Relaxed structures from a DFT study of one Mo atom on free-standing monolayer 1H-WS2 with one S vacancy in the upper face

They can include metastable forms and reference structures, such as a clean host or a free molecule. Learned potentials proposed many of the starting structures, and made any amorphous part.

A slab (MoS53W27, net moment 2 μB), relaxed in r2SCAN+rVV10:
81
Lattice="14.2655 8.2362 0 -14.2655 8.2362 0 0 0 17" pbc="T T F"
S -0.009 0.426 6.632
S -1.905 13.54 6.899
S 1.887 13.541 6.9
S -1.642 2.834 7.066
S 1.625 2.835 7.066
S -0.009 5.535 7.142
S -11.09 8.257 7.116
S 11.073 8.257 7.115
S -0.009 10.939 7.137
S 4.758 2.752 7.183
S -9.458 5.484 7.179
S -6.342 5.486 7.208
S -3.199 5.512 7.182
S 3.182 5.512 7.182
S 6.325 5.486 7.208
S 9.44 5.484 7.179
S -7.934 8.235 7.197
S -4.789 8.223 7.207
S -1.612 8.231 7.177
S 1.594 8.231 7.177
S 4.772 8.224 7.207
S 7.917 8.235 7.197
S -3.23 10.922 7.174
S 3.213 10.922 7.174
S -6.369 10.97 7.201
S 6.352 10.97 7.2
S 9.491 10.988 7.182
Mo -0.009 14.728 7.376
W -1.507 0.961 8.542
W 1.49 0.961 8.542
W -0.009 3.66 8.645
W -3.173 3.666 8.721
W 3.156 3.666 8.722
W -1.595 6.405 8.735
W 1.578 6.405 8.735
W -0.009 9.142 8.723
W -9.545 9.153 8.731
W 9.528 9.153 8.731
W -4.779 11.89 8.747
W -1.604 11.867 8.675
W 1.587 11.867 8.675
W 4.762 11.89 8.747
W -3.168 14.628 8.675
W 3.15 14.628 8.676
W 6.322 3.654 8.767
W -7.926 6.408 8.764
W -4.766 6.401 8.772
W 4.749 6.401 8.772
W 7.909 6.408 8.764
W -6.366 9.147 8.773
W -3.195 9.133 8.756
W 3.178 9.133 8.756
W 6.349 9.147 8.773
W 7.926 11.891 8.767
W -0.009 15.093 9.522
S -1.532 2.673 10.203
S 1.514 2.673 10.203
S -11.251 8.249 10.197
S 11.234 8.249 10.197
S -0.009 10.997 10.242
S -4.73 2.732 10.309
S 4.713 2.732 10.309
S -9.544 5.51 10.284
S -6.349 5.484 10.336
S -3.158 5.474 10.312
S -0.009 5.451 10.269
S 3.141 5.474 10.312
S 6.332 5.484 10.336
S 9.527 5.51 10.284
S -7.977 8.24 10.325
S -4.773 8.232 10.336
S -1.585 8.229 10.304
S 1.567 8.23 10.304
S 4.756 8.232 10.336
S 7.96 8.241 10.325
S -6.352 10.984 10.33
S -3.166 10.981 10.286
S 3.149 10.981 10.286
S 6.335 10.984 10.33
S -1.688 13.674 10.368
S 1.67 13.675 10.368

A slab (MoS53W27, net moment 2 μB), relaxed in r2SCAN+rVV10:
81
Lattice="14.2655 8.2362 0 -14.2655 8.2362 0 0 0 17" pbc="T T F"
S -1.577 13.304 5.824
Mo -1.52 14.495 7.586
S -0.035 16.445 7.768
S -1.594 2.738 7.892
S 1.603 2.712 7.917
S -3.171 5.504 7.944
S 0.006 5.51 7.933
S -11.094 8.244 7.946
S 11.15 8.18 7.88
S 4.764 2.754 7.982
S -9.515 5.499 7.974
S -6.338 5.509 7.964
S 3.175 5.495 7.97
S 6.348 5.498 8.005
S 9.513 5.498 8.03
S 4.756 8.242 7.989
S 7.919 8.223 7.987
S -7.927 8.254 7.981
S -4.747 8.278 7.973
S -1.584 8.279 7.955
S 1.582 8.273 7.967
S -6.334 11.002 8.001
S 3.163 11.001 7.986
S 6.336 10.985 7.976
S 9.507 10.971 7.951
S -3.137 11.081 7.986
S -0.024 11.075 7.975
S 1.533 13.745 8.019
W -1.518 0.889 9.418
W -12.756 9.086 9.446
W -3.157 3.648 9.49
W 0.001 3.635 9.46
W 3.156 3.647 9.521
W -6.332 3.669 9.52
W -11.105 6.424 9.537
W -7.924 6.418 9.534
W -4.743 6.424 9.52
W -1.581 6.42 9.501
W 1.579 6.417 9.515
W 9.531 9.137 9.518
W -9.529 9.161 9.538
W -6.34 9.165 9.547
W -3.151 9.2 9.529
W -0.011 9.198 9.524
W 3.169 9.169 9.543
W 6.347 9.159 9.548
W 4.756 11.91 9.543
W -1.564 12.069 9.518
W 6.335 3.666 9.562
W 4.747 6.409 9.551
W 7.925 6.416 9.582
W 11.074 6.432 9.62
W -4.746 11.916 9.569
W 1.578 11.914 9.556
W 0.077 14.806 9.615
S -1.533 2.68 11.017
S 1.523 2.659 11.032
S -0.006 5.465 11.047
S -4.735 2.741 11.066
S 4.728 2.748 11.107
S -9.51 5.512 11.099
S -6.323 5.502 11.085
S -3.15 5.481 11.063
S 3.138 5.481 11.091
S 6.322 5.497 11.127
S -7.939 8.243 11.103
S 4.751 8.246 11.109
S -11.194 8.255 11.069
S -4.731 8.257 11.09
S -1.579 8.252 11.075
S 1.565 8.253 11.085
S 7.955 8.266 11.114
S 11.191 8.298 11.074
S -6.339 10.982 11.122
S -3.108 11.049 11.086
S -0.037 11.041 11.087
S 3.172 10.995 11.112
S 6.354 11 11.099
S 1.605 13.759 11.137
S -1.522 13.875 11.138
S -4.776 13.713 11.176

A slab (MoS53W27, net moment 4 μB), relaxed in r2SCAN+rVV10:
81
Lattice="14.2655 8.2362 0 -14.2655 8.2362 0 0 0 17" pbc="T T F"
S 0.017 0.029 6.755
S -11.034 8.246 6.841
S 11.077 8.246 6.848
S -1.643 13.704 6.807
S 1.671 13.716 6.813
S -4.732 2.764 6.909
S -1.557 2.776 6.874
S 1.6 2.789 6.865
S 4.769 2.764 6.904
S -9.446 5.488 6.886
S -6.298 5.5 6.92
S -3.141 5.5 6.928
S 0.019 5.523 6.919
S 3.18 5.51 6.924
S 6.335 5.504 6.916
S 9.48 5.486 6.882
S -7.887 8.247 6.906
S -4.726 8.243 6.929
S -1.564 8.254 6.931
S 1.602 8.258 6.932
S 4.762 8.252 6.931
S 7.925 8.251 6.907
S -6.331 10.986 6.913
S -3.156 10.983 6.913
S 0.02 10.999 6.907
S 3.187 10.991 6.919
S 6.366 10.989 6.919
W 0.008 14.666 8.268
W -11.049 6.434 8.408
W 11.085 6.423 8.406
Mo -12.67 9.135 8.372
W 12.724 9.12 8.381
W -9.492 9.16 8.45
W -1.568 11.932 8.45
W -6.313 3.67 8.482
W -3.135 3.653 8.473
W 0.025 3.667 8.451
W 3.173 3.66 8.466
W 6.349 3.671 8.476
W -7.892 6.417 8.47
W -4.724 6.413 8.493
W -1.562 6.42 8.492
W 1.6 6.423 8.491
W 4.762 6.418 8.491
W 7.929 6.418 8.468
W -6.319 9.161 8.483
W -3.149 9.169 8.492
W 0.018 9.179 8.49
W 3.183 9.175 8.495
W 6.356 9.164 8.486
W 9.529 9.162 8.454
W -4.745 11.91 8.467
W 1.598 11.943 8.455
W 4.778 11.913 8.472
S -4.722 2.742 10.035
S -1.515 2.672 10.004
S 1.565 2.682 10
S -9.498 5.518 10.014
S -6.318 5.5 10.047
S 0.02 5.484 10.042
S 3.176 5.484 10.047
S 6.354 5.5 10.043
S 9.532 5.513 10.01
S -11.128 8.243 9.98
S -7.918 8.248 10.032
S 7.955 8.246 10.034
S 11.166 8.234 9.982
S -9.507 10.98 10.027
S -6.325 10.997 10.039
S -3.144 11.024 10.033
S 0.016 11.037 10.029
S 3.174 11.031 10.037
S 6.359 10.998 10.044
S -1.545 13.854 9.955
S 1.571 13.878 9.963
S -3.137 5.479 10.051
S -4.734 8.25 10.053
S -1.563 8.258 10.056
S 1.598 8.259 10.057
S 4.77 8.253 10.054
W 0.027 16.222 10.245

A slab (MoS53W27), relaxed in r2SCAN+rVV10:
81
Lattice="14.2655 8.2362 0 -14.2655 8.2362 0 0 0 17" pbc="T T F"
S 1.417 3.386 6.673
S -10.625 7.771 6.673
S 4.586 2.648 6.961
S 0.158 0.092 7.084
Mo 2.323 1.341 7.142
S -1.642 2.769 7.087
S 6.309 5.486 7.092
S 9.514 5.493 7.11
S 3.155 5.675 7.069
S -7.774 8.131 7.069
S 7.924 8.23 7.146
S 11.112 8.259 7.086
S -6.36 10.958 7.092
S -3.176 10.984 7.146
S -1.557 13.73 7.086
S 1.577 13.667 7.087
S -6.296 5.436 7.172
S -3.187 5.505 7.182
S -0.093 5.64 7.159
S -4.725 8.22 7.174
S -1.608 8.277 7.191
S 1.559 8.302 7.172
S 4.756 8.27 7.174
S 6.364 10.942 7.191
S -0.016 10.981 7.168
S 3.174 10.96 7.182
S 9.501 10.969 7.168
S 4.837 13.572 7.159
W 3.006 3.787 8.491
W -9.483 8.946 8.491
W -1.52 0.944 8.613
W 6.254 3.611 8.591
W -0.048 3.71 8.615
W 11.137 6.43 8.647
W 3.188 14.577 8.615
W 0.058 14.685 8.613
W -3.178 3.653 8.721
W -7.884 6.359 8.704
W 4.743 6.409 8.687
W 7.914 6.382 8.672
W 1.565 6.466 8.704
W -6.344 9.14 8.687
W 6.359 9.125 8.744
W 9.532 9.128 8.702
W -3.184 9.181 8.744
W -4.782 11.899 8.672
W -1.594 11.927 8.702
W 1.574 11.894 8.721
W -4.757 6.394 8.752
W -1.63 6.455 8.758
W -0.021 9.181 8.755
W 3.159 9.156 8.752
W 4.774 11.834 8.758
W 7.94 11.865 8.755
W 1.285 0.742 9.121
S 4.585 2.647 10.006
S -1.536 2.706 10.217
S 1.515 2.824 10.23
S 6.309 5.401 10.2
S 3.144 5.469 10.223
S 9.529 5.502 10.215
S -11.063 8.136 10.23
S -7.957 8.225 10.223
S 11.211 8.238 10.213
S -6.433 11 10.2
S -1.526 13.827 10.212
S 1.575 13.79 10.217
S -6.339 5.468 10.313
S -3.18 5.471 10.318
S -0.023 5.495 10.25
S 1.566 8.249 10.313
S 4.759 8.203 10.292
S 7.958 8.178 10.273
S -4.783 8.256 10.292
S -1.612 8.276 10.327
S 6.361 10.939 10.327
S 9.533 10.935 10.295
S -3.204 11.039 10.273
S -0.029 11.025 10.295
S 3.147 10.984 10.317
S 4.746 13.705 10.25
